Relaxed surfaces of TeSeCd2 (I-42d)

Miller indices refer to the conventional cell with roughly a = 6.4 Å, c = 12.7 Å. A slab's termination, or an adsorbate's site, needn't be the most stable one. Unless it was free, the lattice is the bulk crystal's, which may come from another functional.

A (110) slab (12 Cd, 6 Se and 6 Te atoms), relaxed in r2SCAN:
24
Lattice="7.7706 0 0 -2.576 7.3312 0 0 0 25.8028" pbc="T T F"
Te 1.361 7.314 7.018
Se 6.469 3.656 7.166
Cd -1.007 6.139 7.832
Cd 4.211 2.602 7.913
Cd -0.017 2.876 9.324
Cd 2.442 6.411 9.45
Se 2.512 3.722 9.564
Te 7.678 0.067 9.652
Se 3.819 0.047 11.685
Cd 3.752 2.727 11.741
Te 6.418 3.717 11.732
Cd -1.285 6.545 11.993
Cd 2.6 6.545 13.81
Se 7.704 0.047 14.118
Cd -0.134 2.727 14.062
Te 2.533 3.717 14.071
Te 3.792 0.067 16.151
Se 6.398 3.722 16.239
Cd -1.444 6.411 16.352
Cd 3.868 2.876 16.479
Cd 0.326 2.602 17.89
Cd 2.878 6.139 17.971
Se 2.584 3.656 18.637
Te -2.524 7.314 18.785

A (102) slab (20 Cd, 10 Se and 10 Te atoms), relaxed in r2SCAN:
40
Lattice="6.3534 0 0 0 17.9516 0 0 0 23.5471" pbc="T T F"
Te 6.34 13.397 6.985
Te 0.048 17.933 6.99
Se 0.073 4.534 7.241
Se 0.013 8.979 7.227
Cd 5.17 2.335 7.772
Cd 5.01 15.687 7.819
Cd 5.231 6.741 7.869
Cd 5.067 11.116 7.915
Cd 1.54 13.445 9.331
Cd 1.435 9.072 9.443
Cd 1.438 17.834 9.437
Se 3.034 11.22 9.55
Se 3.039 15.675 9.528
Te 3.051 2.224 9.554
Cd 1.33 4.484 9.561
Te 3.047 6.741 9.58
Te 6.264 13.448 11.69
Cd 4.656 15.796 11.659
Se 6.275 17.94 11.687
Cd 4.802 2.235 11.774
Cd 4.503 11.211 11.774
Se 6.275 4.481 11.86
Cd 4.656 6.625 11.888
Te 6.264 8.973 11.857
Te 3.051 2.246 13.994
Se 3.039 6.746 14.02
Se 3.034 11.201 13.997
Te 3.047 15.68 13.967
Cd 1.33 17.937 13.986
Cd 1.438 4.588 14.11
Cd 1.435 13.349 14.104
Cd 1.54 8.976 14.216
Cd 5.067 11.305 15.632
Cd 5.01 6.734 15.728
Cd 5.231 15.68 15.678
Cd 5.17 2.134 15.775
Se 0.013 13.442 16.321
Se 0.073 17.887 16.306
Te 0.048 4.488 16.557
Te 6.34 9.024 16.562

A (001) slab (8 Cd, 4 Se and 4 Te atoms), relaxed in r2SCAN:
16
Lattice="6.3534 0 0 0 6.3534 0 0 0 27.0607" pbc="T T F"
Te 6.134 0.225 8.635
Cd 1.576 4.658 8.616
Se 3.373 2.985 8.813
Cd 1.698 1.549 10.348
Cd 4.68 4.775 10.348
Se 3.15 6.312 11.942
Te 0.041 3.202 11.958
Cd 4.762 1.446 13.459
Cd 1.586 4.907 13.602
Se 6.327 0.042 15.119
Te 3.218 3.151 15.102
Cd 1.503 1.578 16.713
Cd 4.874 4.805 16.713
Se 0.197 3.368 18.248
Cd 4.753 1.696 18.445
Te 2.957 6.128 18.426

A (103) slab (24 Cd, 12 Se and 12 Te atoms), relaxed in r2SCAN with the first 18 atoms held:
48
Lattice="11.8791 0 0 3.398 12.244 0 0 0 24.9376" pbc="T T F"
Te 9.324 4.006 10.709
Te 11.023 10.128 10.709
Cd 11.905 5.079 11.149
Cd 13.604 11.201 11.149
Te 1.685 2.829 11.589
Te 3.384 8.951 11.589
Cd 4.339 3.741 11.954
Cd 6.038 9.863 11.954
Se 5.926 1.652 12.469
Se 7.625 7.774 12.469
Cd 8.434 2.464 12.909
Cd 10.133 8.586 12.909
Se 10.166 0.475 13.349
Se 11.865 6.597 13.349
Cd 0.723 1.448 13.864
Cd 2.422 7.57 13.864
Te 4.227 5.42 14.228
Te 5.926 11.542 14.228
Te 2.272 2.743 6.878
Te 6.68 1.217 7.834
Te 8.483 7.338 7.829
Cd 4.63 3.088 8.084
Cd 7.588 9.658 8.699
Se 12.703 6.072 8.812
Se 10.97 0.043 8.886
Cd 9.113 1.806 8.971
Cd 10.966 7.931 9.023
Cd 1.281 1.479 9.053
Se 5.09 5.149 9.803
Cd 3.033 6.782 9.887
Se 6.66 11.558 9.978
Cd 5.833 0.143 10.275
Cd 7.527 6.153 10.288
Cd 5.168 0.347 14.672
Cd 6.835 6.405 14.67
Cd 11.27 4.628 14.981
Te 10.435 10.451 15.036
Te 8.507 4.205 15.188
Cd 13.3 11.493 15.792
Cd 3.363 3.353 15.88
Cd 4.858 9.524 15.86
Se 14.255 9.038 16.042
Se 0.837 2.859 16.116
Cd 8.468 9.235 16.285
Se 5.015 1.674 16.928
Cd 7.586 2.061 16.945
Se 6.554 7.839 16.944
Te 9.598 0.706 18.049

A (103) slab (24 Cd, 12 Se and 12 Te atoms), relaxed in r2SCAN:
48
Lattice="6.3534 0 0 0 22.893 0 0 0 24.9376" pbc="T T F"
Se 0.022 21.055 7.469
Se 3.294 9.937 7.624
Te 0.068 2.513 8.186
Te 3.304 14.288 8.236
Cd 1.587 8.332 8.337
Cd 5.126 22.852 8.62
Cd 2 11.99 8.759
Te 3.402 18.536 9.042
Te 5.962 6.919 9.38
Cd 1.509 20.564 9.464
Cd 4.81 4.11 9.558
Cd 1.898 16.33 9.608
Cd 4.649 9.461 9.899
Se 6.297 11.497 10.287
Se 3.069 22.809 10.267
Cd 1.551 2.04 10.536
Cd 4.785 13.813 10.58
Se 2.909 4.356 11.244
Se 6.327 15.863 11.294
Cd 4.682 18.069 11.459
Cd 1.378 6.592 11.606
Te 0.096 20.223 12.035
Te 3.004 8.824 12.103
Cd 4.523 22.222 12.375
Cd 1.346 11.185 12.563
Te 6.181 1.691 12.835
Te 3.273 13.185 12.903
Cd 4.555 3.922 13.331
Cd 1.505 15.338 13.478
Se 3.15 17.544 13.643
Se 6.085 6.159 13.693
Cd 4.728 8.474 14.402
Cd 1.608 19.595 14.357
Se 6.246 10.599 14.671
Se 3.12 21.91 14.651
Cd 1.472 1.053 15.039
Cd 5.074 17.077 15.329
Cd 1.633 6.404 15.379
Cd 4.686 12.843 15.473
Te 2.786 3.596 15.558
Te 0.225 14.871 15.895
Cd 5.176 21.418 16.178
Cd 1.949 10.555 16.318
Cd 4.763 2.183 16.601
Te 0.127 19.119 16.702
Te 3.245 8.001 16.751
Se 0.118 0.577 17.314
Se 3.198 12.352 17.469

A (110) slab (20 Cd, 10 Se and 10 Te atoms), relaxed in r2SCAN with the first 16 atoms held:
40
Lattice="7.7706 0 0 -2.576 7.3312 0 0 0 34.7878" pbc="T T F"
Cd 2.658 6.493 13.929
Se 0 0 14.025
Te 2.597 3.666 14.025
Cd -0.05 2.671 14.12
Cd -1.338 6.337 16.175
Te 3.885 0 16.271
Se -1.288 3.666 16.271
Cd 3.946 2.827 16.367
Cd 0.061 2.827 18.421
Te 0 0 18.517
Se 2.597 3.666 18.517
Cd 2.547 6.337 18.613
Cd 3.835 2.671 20.668
Se 3.885 0 20.763
Te -1.288 3.666 20.763
Cd -1.227 6.493 20.859
Te 1.475 7.242 7.044
Se -1.205 3.587 7.168
Cd -0.907 6.073 7.814
Cd 4.304 2.541 7.909
Cd 0.07 2.822 9.34
Cd 2.527 6.354 9.499
Te -0.004 0.009 9.612
Se 2.605 3.662 9.559
Cd 3.853 2.654 11.717
Se 1.343 7.311 11.742
Te -1.258 3.647 11.753
Cd -1.189 6.476 11.925
Cd 2.696 6.476 22.863
Te 2.627 3.647 23.035
Se -2.542 7.311 23.046
Cd -0.032 2.654 23.071
Te 3.882 0.009 25.176
Se -1.281 3.662 25.229
Cd -1.358 6.354 25.289
Cd 3.956 2.822 25.448
Cd 0.418 2.541 26.879
Cd 2.979 6.073 26.974
Se 2.681 3.587 27.62
Te -2.41 7.242 27.744

A (102) slab (32 Cd, 16 Se and 16 Te atoms), relaxed in r2SCAN with the first 18 atoms held:
64
Lattice="6.3534 0 0 0 17.9516 0 0 0 30.279" pbc="T T F"
Cd 4.765 6.627 11.869
Cd 1.588 4.57 13.922
Te 3.177 2.23 14.018
Se 3.177 6.718 14.018
Cd 1.724 8.962 14.018
Se 3.177 11.206 14.018
Te 3.177 15.694 14.018
Cd 1.453 17.938 14.018
Cd 1.588 13.354 14.113
Cd 4.765 11.297 16.166
Te 0 4.47 16.261
Cd 4.63 6.713 16.261
Te 0 8.957 16.261
Se 0 13.445 16.261
Cd 4.9 15.689 16.261
Se 0 17.933 16.261
Cd 4.765 2.13 16.357
Cd 1.588 0.073 18.41
Te 0.114 13.406 7.024
Te 0.165 17.93 7.028
Se 0.172 4.528 7.176
Se 0.114 8.989 7.174
Cd 5.283 2.339 7.785
Cd 5.355 6.742 7.836
Cd 5.185 11.118 7.927
Cd 5.128 15.687 7.868
Cd 1.569 9.083 9.366
Cd 1.67 13.449 9.366
Cd 1.461 4.481 9.471
Te 3.164 6.745 9.545
Cd 1.565 17.836 9.469
Te 3.177 2.223 9.584
Se 3.164 11.225 9.578
Se 3.166 15.678 9.584
Te 0.041 13.461 11.731
Cd 4.789 15.802 11.72
Se 0.049 17.938 11.724
Cd 4.937 2.221 11.814
Se 0.022 4.482 11.755
Te 0.015 8.97 11.763
Cd 4.65 11.231 11.81
Se 3.199 2.218 18.524
Cd 1.76 4.479 18.465
Te 3.217 11.19 18.548
Cd 1.473 13.42 18.469
Te 3.192 15.682 18.516
Se 3.226 6.714 18.555
Cd 1.612 8.849 18.559
Te 0 4.476 20.695
Se 6.343 8.973 20.695
Se 6.341 13.426 20.701
Te 6.341 17.906 20.734
Cd 4.638 2.219 20.808
Cd 4.741 6.816 20.81
Cd 4.847 11.203 20.913
Cd 4.745 15.568 20.913
Cd 1.951 8.964 22.411
Cd 2.009 13.533 22.352
Cd 2.178 17.91 22.443
Cd 2.106 4.36 22.494
Se 3.349 2.171 23.103
Se 3.291 15.662 23.105
Te 3.342 6.722 23.251
Te 3.291 11.245 23.255
